Relaxed structures from a DFT study of interstitial H in amorphous In-Ga-Zn oxide (In:Ga:Zn = 3:1:2)

They can include metastable forms and reference structures, such as a clean host or a free molecule. Learned potentials proposed many of the starting structures, and made any amorphous part.

A periodic cell (Ga12HIn36O96Zn24, charge +1), relaxed in r2SCAN:
169
Lattice="13.0138 0 0 0 13.0138 0 0 0 13.0138" pbc="T T T"
O 2.123 0.76 0.098
O 12.221 2.855 0.052
In 8.567 4.421 0.272
O 10.811 0.134 0.414
O 3.375 3.14 0.365
In 5.336 4.252 0.397
O 4.646 9.625 0.442
O 7.621 12.994 0.477
O 1.888 8.127 0.576
O 4.623 12.889 0.577
In 1.336 10.046 0.966
O 6.996 3.149 1.229
Zn 10.763 9.369 1.2
In 1.068 6.386 1.307
O 9.468 10.801 1.254
Zn 12.189 12.03 1.265
Ga 9.274 12.653 1.268
O 12.369 5.152 1.4
Zn 10.746 6.21 1.524
O 7.395 8.34 1.626
O 4.644 7.141 1.718
Zn 2.816 12.941 1.679
Ga 12.368 3.328 1.832
Zn 6.153 12.74 1.841
O 12.432 10.035 2.092
O 9.055 5.323 2.156
In 5.426 9.013 2.196
In 2.735 3.251 2.323
O 2.529 11.139 2.273
Zn 8.175 10.078 2.376
O 2.391 5.297 2.482
O 10.381 7.865 2.462
O 4.814 4.276 2.563
O 6.405 10.946 2.619
O 0.79 2.677 2.702
O 10.836 2.859 2.718
O 12.635 12.87 2.913
O 9.257 0.238 3.009
O 3.159 1.268 3.027
Ga 4.695 6.054 3.185
O 0.411 7.127 3.165
In 8.328 7.222 3.185
In 6.311 3.032 3.283
O 6.181 0.874 3.42
In 11.068 1.03 3.693
In 12.087 8.556 3.674
Zn 1.162 1.101 3.883
In 9.71 4.179 3.895
O 6.35 6.541 3.996
O 4.523 9.321 4.042
O 8.149 9.25 4.185
O 8.022 3.039 4.35
In 2.859 10.718 4.301
Zn 12.825 11.493 4.345
In 1.619 5.985 4.367
O 0.722 9.716 4.551
In 4.395 0.825 4.732
In 8.032 0.835 4.676
O 3.671 6.412 4.687
In 6.309 10.606 4.72
O 8.954 5.98 4.758
O 1.567 12.276 4.935
O 12.593 1.481 5.138
O 11.428 4.799 5.059
O 5.01 2.813 5.151
O 11.093 11.644 5.247
O 1.493 4.214 5.349
O 4.563 11.813 5.282
O 10.871 8.426 5.387
O 7.975 11.726 5.378
In 9.604 10.168 5.522
O 9.848 1.554 5.592
Zn 7.174 5.813 5.59
O 2.576 1.578 5.66
Zn 3.193 3.441 5.78
In 4.34 8.033 5.777
In 12.659 3.38 5.999
O 1.218 7.221 6.112
In 10.424 6.429 6.158
Ga 1.121 9.068 6.212
O 2.919 9.623 6.284
O 6.821 0.876 6.435
O 5.868 9.427 6.475
Ga 1.714 0.242 6.554
In 11.185 0.28 6.653
O 6.638 4.574 6.943
In 5.983 2.607 7.142
O 7.976 6.936 7.108
Zn 9.653 2.7 7.289
O 9.886 4.69 7.408
Ga 7.24 8.57 7.388
O 8.616 9.909 7.427
In 7.633 12.192 7.442
O 0.091 12.865 7.357
O 3.775 4.047 7.506
Ga 0.581 6.277 7.522
In 4.211 11.007 7.474
O 0.097 9.585 7.585
O 11.585 2.184 7.728
O 4.626 7.218 7.679
O 2.983 12.639 7.731
O 0.167 4.497 7.785
O 11.82 6.798 7.775
Zn 5.059 5.4 7.862
O 9.582 12.652 7.886
O 1.454 2.069 8.512
In 8.024 5.113 8.536
O 5.941 11.654 8.55
O 8.188 2.86 8.635
In 2.106 4.077 8.726
In 0.169 11.344 8.651
O 5.03 1.799 8.817
Zn 12.163 8.428 8.781
O 1.796 6.327 8.932
Zn 3.101 1.13 9.044
In 11.252 4.981 9.039
Zn 3.372 7.588 9.038
Ga 12.739 1.997 9.224
O 7.072 8.651 9.225
O 3.779 9.686 9.19
O 6.041 4.913 9.586
In 8.9 9.56 9.584
Zn 10.033 12.402 9.752
Zn 5.507 0.129 9.904
O 9.418 5.716 9.93
O 10.668 8.655 9.902
O 11.559 11.254 9.855
O 1.723 11.414 9.891
Zn 5.045 3.233 10.168
O 10.135 1.205 10.284
Ga 8.499 2.038 10.258
O 12.07 3.442 10.264
In 5.596 9.583 10.256
O 3.113 3.552 10.418
O 0.515 8.944 10.358
Ga 2.289 9.764 10.54
O 12.922 0.774 10.634
O 12.157 6.233 10.589
O 7.218 0.748 10.674
O 3.631 0.476 10.841
Zn 1.008 7.003 10.821
O 8.857 11.203 10.755
O 2.861 7.958 10.9
Zn 5.79 6.059 11.046
In 10.265 7.09 11.295
In 11.96 9.955 11.381
O 5.693 11.327 11.365
In 1.488 12.651 11.529
O 5.651 7.926 11.569
Zn 7.509 12.095 11.709
O 8.554 8.408 11.754
In 11.342 1.447 11.901
O 5.411 2.51 11.997
O 8.67 2.806 11.965
Zn 2.676 4.454 12.009
In 12.25 4.678 12.068
O 2.664 10.754 12.182
O 1.168 5.59 12.304
O 4.226 5.638 12.269
H 8.936 9.119 12.291
Ga 3.803 1.476 12.444
O 11.316 8.476 12.636
Zn 7.117 1.77 12.698
O 10.311 5.519 12.704
O 6.96 5.625 12.688
O 0.076 11.275 12.698
Ga 4.393 11.258 12.697
In 3.835 7.694 12.797
Zn 7.128 7.594 12.878

A periodic cell (Ga12HIn36O96Zn24, charge +1), relaxed in HSE06:
169
Lattice="13.0138 0 0 0 13.0138 0 0 0 13.0138" pbc="T T T"
O 12.152 2.89 0.031
O 2.142 0.744 0.074
In 8.556 4.431 0.282
O 10.821 0.116 0.447
O 3.375 3.125 0.366
In 5.323 4.233 0.409
O 4.634 9.621 0.454
O 7.634 12.991 0.477
O 1.884 8.114 0.582
O 4.63 12.873 0.579
In 1.346 10.034 0.963
O 6.979 3.154 1.234
Zn 10.757 9.36 1.205
In 1.057 6.377 1.304
O 9.484 10.811 1.315
Zn 12.174 11.983 1.299
Ga 9.274 12.654 1.289
O 12.356 5.165 1.384
Zn 10.727 6.214 1.51
O 4.646 7.157 1.735
O 7.389 8.335 1.656
Zn 2.832 12.93 1.662
Ga 12.345 3.345 1.81
Zn 6.169 12.732 1.843
O 12.446 10.001 2.08
O 9.051 5.324 2.16
In 5.423 9.024 2.201
In 2.703 3.246 2.304
O 2.515 11.131 2.274
Zn 8.172 10.069 2.401
O 2.367 5.277 2.458
O 10.383 7.863 2.469
O 0.768 2.64 2.622
O 4.809 4.274 2.568
O 6.405 10.939 2.636
O 10.835 2.874 2.724
O 12.591 12.85 2.946
O 9.258 0.263 3.019
O 3.123 1.271 3.018
Ga 4.738 6.055 3.183
O 0.418 7.113 3.169
In 8.335 7.223 3.208
In 6.302 3.024 3.275
O 6.172 0.878 3.42
In 11.061 1.059 3.698
In 12.101 8.543 3.664
Zn 1.127 1.086 3.848
In 9.693 4.183 3.886
O 6.388 6.497 3.986
O 4.53 9.333 4.045
O 8.155 9.245 4.21
O 8.02 3.036 4.318
In 1.655 5.989 4.348
In 2.861 10.719 4.296
Zn 12.806 11.492 4.39
O 0.71 9.71 4.56
In 4.364 0.822 4.691
In 8.038 0.849 4.676
O 3.688 6.446 4.655
In 6.301 10.619 4.731
O 8.978 5.989 4.777
O 1.572 12.269 4.91
O 11.428 4.763 5.039
O 12.598 1.491 5.127
O 4.995 2.789 5.135
O 1.495 4.183 5.242
O 11.08 11.604 5.304
O 4.556 11.829 5.262
O 10.89 8.4 5.372
O 7.958 11.73 5.385
In 9.601 10.138 5.54
O 9.86 1.547 5.591
Zn 7.19 5.807 5.61
O 2.593 1.554 5.683
Zn 3.171 3.423 5.783
In 4.321 8.051 5.779
In 12.686 3.377 5.973
In 10.506 6.396 6.114
O 1.247 7.211 6.105
Ga 1.127 9.055 6.208
O 2.917 9.635 6.273
Ga 1.718 0.208 6.532
O 6.895 0.932 6.451
O 5.843 9.446 6.479
In 11.177 0.273 6.659
O 6.641 4.536 6.948
In 5.937 2.605 7.098
O 7.849 6.92 7.149
Zn 9.686 2.715 7.309
O 0.09 12.824 7.316
O 9.905 4.722 7.398
Ga 7.202 8.582 7.406
O 8.616 9.876 7.419
In 7.643 12.23 7.428
O 3.748 4.085 7.483
Ga 0.611 6.274 7.518
In 4.227 11.005 7.481
O 0.14 9.558 7.609
O 11.601 2.162 7.73
O 0.217 4.492 7.728
O 4.588 7.216 7.661
O 2.958 12.598 7.73
O 11.854 6.789 7.76
Zn 5.075 5.406 7.855
O 9.585 12.642 7.898
O 1.453 2.072 8.544
In 8.025 5.11 8.533
O 5.944 11.723 8.502
In 0.188 11.333 8.632
O 8.27 2.901 8.687
In 2.11 4.069 8.728
O 5.017 1.825 8.786
Zn 12.161 8.417 8.792
O 1.786 6.325 8.947
Zn 3.095 1.104 9.027
In 11.244 5.023 9.029
Zn 3.352 7.594 9.033
Ga 12.737 2.024 9.241
O 7.052 8.723 9.235
O 3.789 9.697 9.203
O 6.04 4.929 9.586
In 8.892 9.582 9.568
Zn 10.055 12.405 9.761
Zn 5.528 0.166 9.875
O 9.418 5.75 9.902
O 10.652 8.678 9.883
O 11.605 11.278 9.863
O 1.702 11.409 9.909
Zn 5.039 3.243 10.158
O 12.093 3.505 10.22
O 10.151 1.197 10.345
Ga 8.531 2.055 10.29
In 5.566 9.542 10.312
O 3.118 3.593 10.415
O 0.521 8.941 10.381
O 12.137 6.261 10.59
Ga 2.29 9.765 10.55
O 7.23 0.767 10.676
O 12.943 0.815 10.667
O 3.657 0.479 10.823
Zn 1.011 7.003 10.831
O 8.877 11.2 10.757
O 2.878 7.969 10.909
Zn 5.792 6.032 11.081
In 10.249 7.111 11.277
In 11.971 9.966 11.371
O 5.708 11.294 11.374
In 1.478 12.639 11.534
O 5.646 7.904 11.599
Zn 7.513 12.101 11.688
O 8.539 8.396 11.753
In 11.368 1.398 11.944
O 5.403 2.513 11.996
O 8.653 2.828 11.988
Zn 2.672 4.457 12.023
In 12.219 4.697 12.045
O 2.674 10.753 12.18
O 1.144 5.581 12.303
O 4.222 5.633 12.308
H 8.938 9.105 12.27
Ga 3.807 1.471 12.425
O 11.27 8.519 12.606
Zn 7.116 1.775 12.699
O 10.287 5.541 12.688
O 6.949 5.617 12.718
O 0.087 11.264 12.711
Ga 4.402 11.252 12.694
In 3.833 7.685 12.817
Zn 7.133 7.586 12.904

A periodic cell (Ga12HIn36O96Zn24, charge +1), relaxed in r2SCAN:
169
Lattice="13.0138 0 0 0 13.0138 0 0 0 13.0138" pbc="T T T"
O 2.263 0.969 0.036
O 12.126 2.763 0.056
O 3.336 3.442 0.329
In 8.598 4.319 0.25
O 4.968 9.456 0.346
O 10.707 0.127 0.352
In 5.36 4.325 0.38
O 7.577 12.987 0.48
O 1.917 8.142 0.672
Zn 10.352 9.089 0.695
O 4.749 12.649 0.698
In 1.325 10.106 0.956
O 6.973 3.102 1.177
Zn 11.956 11.879 1.178
Ga 9.223 12.618 1.252
O 12.406 5.066 1.392
In 1.073 6.373 1.4
O 9.639 10.786 1.373
Zn 10.761 6.097 1.49
Zn 3.041 13.009 1.564
O 7.406 8.283 1.707
Ga 12.324 3.235 1.832
O 4.631 7.108 1.792
Zn 6.209 12.675 1.927
O 12.516 10.148 2.119
O 9.086 5.211 2.173
O 2.58 11.196 2.233
In 2.77 3.297 2.323
O 10.362 7.81 2.275
In 5.481 8.959 2.263
Zn 8.263 10.024 2.375
O 0.835 2.661 2.57
O 4.852 4.273 2.561
O 2.441 5.336 2.603
O 6.497 10.877 2.674
O 12.547 12.889 2.779
O 10.893 2.74 2.857
O 9.218 0.175 3.021
O 3.132 1.298 3.058
O 0.385 7.029 3.249
In 8.369 7.152 3.2
In 6.313 2.995 3.283
Ga 4.665 6.027 3.271
In 12.076 8.553 3.412
O 6.152 0.842 3.478
Zn 1.082 0.974 3.51
In 11.059 0.878 3.827
In 9.701 4.105 3.921
O 6.369 6.495 4.003
O 4.539 9.321 4.077
Zn 12.816 11.397 4.083
O 8.245 9.182 4.157
In 2.812 10.69 4.252
O 8.028 2.955 4.36
In 1.64 5.975 4.518
O 0.74 9.686 4.49
In 8.018 0.75 4.674
In 6.331 10.563 4.749
O 1.525 12.338 4.75
In 4.334 0.824 4.769
O 8.962 5.958 4.826
O 3.693 6.454 4.797
O 11.451 4.68 5.06
O 11.099 11.718 5.123
O 12.914 1.444 5.195
O 4.987 2.824 5.154
O 11.049 8.356 5.202
O 4.528 11.795 5.294
O 1.521 4.119 5.353
In 9.714 10.12 5.353
O 7.98 11.634 5.511
O 9.87 1.442 5.627
Zn 7.145 5.906 5.667
Zn 3.2 3.4 5.933
In 4.407 8.093 5.875
In 10.596 6.377 6.03
In 12.712 3.343 6.086
O 2.834 1.474 6.159
Ga 0.985 9.028 6.169
O 2.825 9.602 6.231
Ga 1.31 0.401 6.279
O 1.134 7.189 6.252
O 6.889 0.891 6.442
O 6.097 9.352 6.445
In 10.95 0.098 6.826
O 6.567 4.571 6.938
In 6.019 2.603 7.095
Zn 9.622 2.735 7.244
O 9.338 9.293 7.212
O 7.66 6.896 7.33
O 9.823 4.698 7.372
Ga 7.578 8.69 7.425
In 3.975 11.138 7.351
O 12.875 12.897 7.415
O 12.906 9.559 7.546
In 7.418 12.174 7.513
O 3.624 4.242 7.625
O 11.504 2.196 7.704
O 2.36 12.397 7.66
Ga 0.421 6.479 7.775
O 11.628 6.913 7.812
O 4.563 7.311 7.795
O 0.08 4.641 7.86
Zn 5.046 5.492 7.863
O 9.407 12.312 7.969
Zn 11.047 8.804 8.087
In 0.574 11.293 8.411
O 5.593 11.934 8.403
In 7.985 5.119 8.541
O 1.297 2.173 8.55
O 8.149 2.839 8.615
Zn 2.968 1.1 8.657
O 4.892 1.881 8.699
In 1.991 4.133 8.841
In 11.144 4.927 9.028
Zn 3.214 7.698 9.049
O 7.25 9.66 8.978
O 3.615 9.822 8.999
O 1.726 6.411 9.133
Ga 12.598 1.935 9.234
O 6.03 4.958 9.593
Zn 9.864 12.1 9.822
Zn 5.279 0.201 9.919
O 9.386 5.788 9.931
O 11.795 11.477 9.855
Zn 5.019 3.321 10.025
O 10.585 8.863 9.995
In 5.441 9.517 10.059
O 1.579 11.394 10.114
O 10.02 0.999 10.156
Ga 8.431 1.923 10.194
H 12.176 12.349 10.234
O 11.869 3.338 10.3
O 3.419 0.648 10.624
O 7.061 0.739 10.646
O 3.021 3.507 10.592
O 12.161 6.069 10.553
O 0.889 8.873 10.556
In 8.54 9.245 10.569
O 12.759 0.709 10.665
Ga 2.466 9.869 10.658
Zn 0.804 7.035 10.918
O 3.642 8.338 10.928
Zn 6.025 6.196 11.022
O 6.603 8.057 11.116
In 12.184 9.88 11.234
O 8.901 11.165 11.157
O 5.596 11.285 11.229
In 10.449 7.057 11.307
In 1.475 12.753 11.617
Zn 7.357 12.094 11.703
In 11.052 1.51 11.862
O 5.335 2.629 11.897
O 8.744 2.651 11.942
Ga 3.49 1.993 11.999
Zn 2.757 4.793 11.983
In 12.274 4.575 12.092
O 4.385 5.843 12.166
O 1.139 5.695 12.338
O 2.754 10.794 12.319
O 9.051 8.252 12.355
O 11.768 8.364 12.591
Zn 6.991 1.737 12.654
O 10.343 5.394 12.678
O 7.02 5.6 12.724
O 0.082 11.304 12.657
Ga 4.528 11.132 12.75
In 3.824 7.728 12.934
Zn 7.353 7.554 12.953

A periodic cell (Ga12HIn36O96Zn24, charge +1), relaxed in HSE06:
169
Lattice="13.0138 0 0 0 13.0138 0 0 0 13.0138" pbc="T T T"
O 2.273 0.95 0.005
O 12.104 2.79 0.04
O 3.333 3.424 0.327
In 8.58 4.334 0.263
O 10.727 0.112 0.384
In 5.345 4.314 0.386
O 4.939 9.454 0.368
O 7.585 12.986 0.49
O 1.914 8.133 0.663
Zn 10.339 9.083 0.698
O 4.754 12.622 0.715
In 1.328 10.091 0.96
O 6.943 3.11 1.188
Zn 11.964 11.847 1.205
Ga 9.226 12.614 1.26
O 12.393 5.081 1.381
In 1.06 6.373 1.387
O 9.625 10.785 1.378
Zn 10.744 6.104 1.479
Zn 3.039 12.998 1.549
O 7.397 8.28 1.731
Ga 12.318 3.257 1.816
O 4.626 7.128 1.81
Zn 6.218 12.663 1.937
O 12.524 10.113 2.111
O 9.082 5.215 2.17
O 2.558 11.188 2.239
In 2.746 3.298 2.302
O 10.361 7.813 2.281
In 5.476 8.97 2.271
Zn 8.257 10.021 2.393
O 0.823 2.644 2.526
O 4.84 4.277 2.567
O 2.401 5.317 2.575
O 6.494 10.869 2.701
O 10.895 2.759 2.844
O 12.522 12.873 2.815
O 9.22 0.189 3.021
O 3.113 1.305 3.034
O 0.397 7.04 3.236
In 8.374 7.161 3.215
In 6.295 2.985 3.271
Ga 4.709 6.034 3.272
In 12.08 8.545 3.417
O 6.144 0.842 3.49
Zn 1.061 0.981 3.511
In 11.05 0.91 3.805
In 9.691 4.108 3.906
O 6.399 6.47 4.007
O 4.533 9.34 4.078
Zn 12.804 11.405 4.136
O 8.26 9.184 4.168
O 8.025 2.957 4.31
In 2.805 10.692 4.254
In 1.661 5.99 4.489
O 0.739 9.693 4.504
In 4.293 0.82 4.73
In 8.027 0.775 4.666
O 1.532 12.337 4.748
O 8.981 5.958 4.819
O 3.7 6.479 4.763
In 6.318 10.575 4.767
O 4.964 2.802 5.135
O 11.434 4.657 5.055
O 12.922 1.456 5.196
O 11.048 8.333 5.192
O 11.079 11.674 5.153
O 1.507 4.142 5.326
O 4.522 11.811 5.302
In 9.71 10.095 5.37
O 7.951 11.655 5.511
O 9.898 1.441 5.599
Zn 7.172 5.88 5.676
Zn 3.165 3.397 5.926
In 4.392 8.106 5.868
In 10.616 6.357 6.016
O 2.823 1.471 6.128
In 12.713 3.349 6.069
O 1.149 7.192 6.236
Ga 0.996 9.029 6.174
O 2.831 9.618 6.237
Ga 1.315 0.395 6.274
O 6.099 9.327 6.426
O 7.012 0.991 6.479
In 10.957 0.095 6.801
O 6.575 4.542 6.947
In 5.952 2.608 7.055
O 9.323 9.275 7.216
Zn 9.641 2.733 7.285
O 7.63 6.874 7.344
O 9.842 4.707 7.374
Ga 7.563 8.668 7.43
In 3.985 11.149 7.367
O 12.878 12.854 7.367
In 7.444 12.244 7.49
O 3.621 4.238 7.61
O 12.93 9.558 7.557
O 11.517 2.164 7.703
Ga 0.44 6.462 7.746
O 2.371 12.401 7.663
O 0.096 4.631 7.839
O 11.65 6.904 7.786
O 4.52 7.291 7.76
Zn 5.058 5.489 7.859
O 9.421 12.345 7.969
Zn 11.046 8.783 8.09
In 0.579 11.295 8.406
O 5.626 11.968 8.36
In 7.993 5.108 8.55
O 1.301 2.178 8.557
Zn 2.957 1.094 8.682
O 4.891 1.895 8.683
O 8.227 2.884 8.691
In 1.999 4.13 8.831
In 11.146 4.958 9.022
O 7.224 9.581 9.004
O 3.649 9.833 9.016
O 1.722 6.4 9.119
Zn 3.218 7.694 9.05
Ga 12.603 1.962 9.241
O 6.029 4.97 9.595
Zn 9.877 12.115 9.822
Zn 5.31 0.223 9.895
O 9.394 5.821 9.909
O 11.809 11.477 9.87
Zn 5.024 3.326 10.025
O 10.581 8.869 9.995
In 5.442 9.491 10.1
O 1.581 11.387 10.104
O 10.027 0.999 10.236
Ga 8.457 1.95 10.249
H 12.191 12.337 10.239
O 11.888 3.375 10.274
O 3.442 0.645 10.614
O 3.016 3.515 10.584
O 12.143 6.087 10.553
O 0.896 8.873 10.563
In 8.541 9.245 10.568
O 12.784 0.72 10.665
O 7.073 0.758 10.656
Ga 2.472 9.866 10.656
Zn 0.801 7.025 10.901
O 3.635 8.327 10.932
Zn 6.015 6.182 11.046
O 8.88 11.165 11.121
O 6.577 8.045 11.159
In 12.198 9.871 11.23
O 5.607 11.261 11.239
In 10.438 7.068 11.304
In 1.484 12.729 11.612
Zn 7.359 12.107 11.701
In 11.116 1.456 11.894
O 5.323 2.633 11.897
Ga 3.49 1.991 11.981
O 8.706 2.68 11.982
Zn 2.747 4.78 11.994
In 12.245 4.59 12.075
O 4.368 5.84 12.199
O 1.12 5.681 12.331
O 9.039 8.255 12.342
O 2.758 10.792 12.308
O 11.746 8.378 12.574
Zn 6.989 1.747 12.668
O 10.324 5.405 12.668
O 7.001 5.595 12.75
Ga 4.529 11.125 12.746
O 0.095 11.291 12.662
In 3.822 7.726 12.946
Zn 7.35 7.556 12.97

A periodic cell (Ga12HIn36O96Zn24, charge +1), relaxed in r2SCAN:
169
Lattice="13.0138 0 0 0 13.0138 0 0 0 13.0138" pbc="T T T"
O 12.338 2.748 0.037
O 1.909 0.708 0.277
In 8.63 4.325 0.298
O 10.749 0.133 0.403
O 3.324 3.11 0.369
In 5.38 4.259 0.429
O 4.751 9.694 0.4
O 4.556 12.976 0.549
O 7.549 12.957 0.483
H 1.272 1.383 0.572
O 1.984 8.144 0.559
Zn 10.207 9.05 0.683
In 1.337 10.054 0.94
O 7.002 3.087 1.243
Zn 12.031 11.886 1.211
Ga 9.225 12.607 1.232
In 1.093 6.422 1.291
O 9.554 10.771 1.315
O 12.435 5.096 1.382
Zn 10.793 6.135 1.505
O 7.376 8.357 1.724
Ga 12.379 3.282 1.822
O 4.658 7.207 1.775
Zn 2.884 12.889 1.807
Zn 6.132 12.76 1.87
O 12.54 10.146 2.116
O 9.085 5.278 2.159
In 5.424 9.094 2.217
O 10.313 7.84 2.295
O 2.643 11.067 2.264
In 2.777 3.313 2.392
Zn 8.206 10.097 2.41
O 0.86 2.566 2.538
O 2.411 5.347 2.515
O 4.829 4.316 2.563
O 10.849 2.803 2.697
O 6.432 10.987 2.67
O 12.64 12.899 2.794
O 9.213 0.2 2.981
O 3.23 1.308 3.013
O 0.373 7.114 3.131
Ga 4.676 6.103 3.231
In 8.335 7.208 3.212
In 6.286 3.034 3.309
O 6.154 0.877 3.442
In 12.034 8.598 3.442
In 11.058 0.943 3.662
Zn 1.132 1.096 3.859
In 9.702 4.127 3.873
O 6.353 6.51 4.023
O 4.589 9.334 4.112
Zn 12.855 11.429 4.115
O 8.192 9.264 4.196
O 8.021 3.009 4.328
In 2.842 10.651 4.322
In 1.591 6.05 4.414
O 0.757 9.681 4.497
In 8.026 0.825 4.644
O 3.647 6.497 4.723
In 4.367 0.814 4.756
O 8.934 5.952 4.777
In 6.363 10.585 4.783
O 1.572 12.273 4.866
O 11.441 4.73 4.988
O 12.582 1.479 5.114
O 4.945 2.826 5.134
O 11.138 11.685 5.113
O 1.459 4.181 5.23
O 10.946 8.38 5.221
O 4.575 11.804 5.307
In 9.689 10.18 5.432
O 8.007 11.721 5.472
O 9.833 1.498 5.596
O 2.517 1.582 5.626
Zn 7.149 5.846 5.647
Zn 3.132 3.447 5.778
In 4.413 8.08 5.859
In 12.675 3.375 6.025
In 10.516 6.356 6.03
O 1.115 7.211 6.175
Ga 1.017 9.057 6.183
O 2.858 9.616 6.302
O 6.806 0.975 6.394
Ga 1.681 0.211 6.507
O 6.069 9.391 6.531
In 11.23 0.251 6.619
O 6.591 4.541 6.951
In 5.853 2.629 7.136
Zn 9.64 2.672 7.249
O 7.827 6.862 7.233
O 9.866 4.645 7.352
O 9.216 9.459 7.355
In 4.228 11.111 7.43
O 0.104 12.801 7.38
O 3.739 4.076 7.493
Ga 7.521 8.628 7.484
O 12.845 9.483 7.503
In 7.657 12.401 7.459
O 11.603 2.185 7.697
Ga 0.401 6.502 7.694
O 4.564 7.224 7.732
O 2.992 12.742 7.699
O 0.124 4.647 7.777
O 11.599 6.879 7.769
Zn 5.055 5.429 7.886
O 9.647 12.527 7.859
Zn 11.008 8.771 8.039
O 5.954 11.831 8.436
O 1.4 2.166 8.536
In 8.014 5.072 8.522
O 8.207 2.825 8.647
In 0.2 11.175 8.591
In 2.05 4.182 8.702
O 4.957 1.817 8.859
In 11.182 4.932 9.007
O 1.726 6.461 9.015
Zn 3.255 7.708 8.988
O 3.778 9.812 9.034
Zn 3.014 1.177 9.067
Ga 12.698 1.982 9.241
O 7.136 8.978 9.265
O 6.043 4.922 9.606
Zn 10.09 12.256 9.732
Zn 5.513 0.149 9.829
O 1.738 11.463 9.835
O 9.391 5.665 9.946
O 11.661 11.204 9.883
O 10.617 8.66 9.953
O 10.125 1.101 10.204
Ga 8.527 1.986 10.247
Zn 5.011 3.293 10.165
O 11.954 3.39 10.267
In 5.412 9.409 10.309
O 3.099 3.684 10.382
In 8.753 9.379 10.433
O 12.172 6.105 10.54
O 0.807 8.923 10.504
Ga 2.408 9.884 10.559
O 7.164 0.789 10.698
O 12.877 0.825 10.693
Zn 0.874 7.032 10.835
O 3.397 0.587 10.949
O 3.405 8.275 10.889
O 8.914 11.301 10.95
Zn 5.915 6.045 11.099
O 5.606 11.343 11.239
In 10.379 6.977 11.306
In 12.093 9.792 11.304
In 1.371 12.643 11.505
O 5.933 7.886 11.664
Zn 7.405 12.109 11.687
In 11.201 1.476 11.897
O 5.428 2.564 11.995
O 8.813 2.669 12.011
Zn 2.721 4.52 12.016
In 12.319 4.588 12.056
O 8.908 8.269 12.215
O 2.667 10.897 12.206
O 1.191 5.644 12.276
O 4.288 5.659 12.311
Ga 3.863 1.54 12.461
O 11.641 8.291 12.645
O 0.063 11.239 12.647
Zn 7.132 1.755 12.695
O 10.381 5.37 12.7
O 7.029 5.545 12.748
Ga 4.409 11.316 12.665
In 3.957 7.714 12.843
Zn 7.314 7.513 13.007
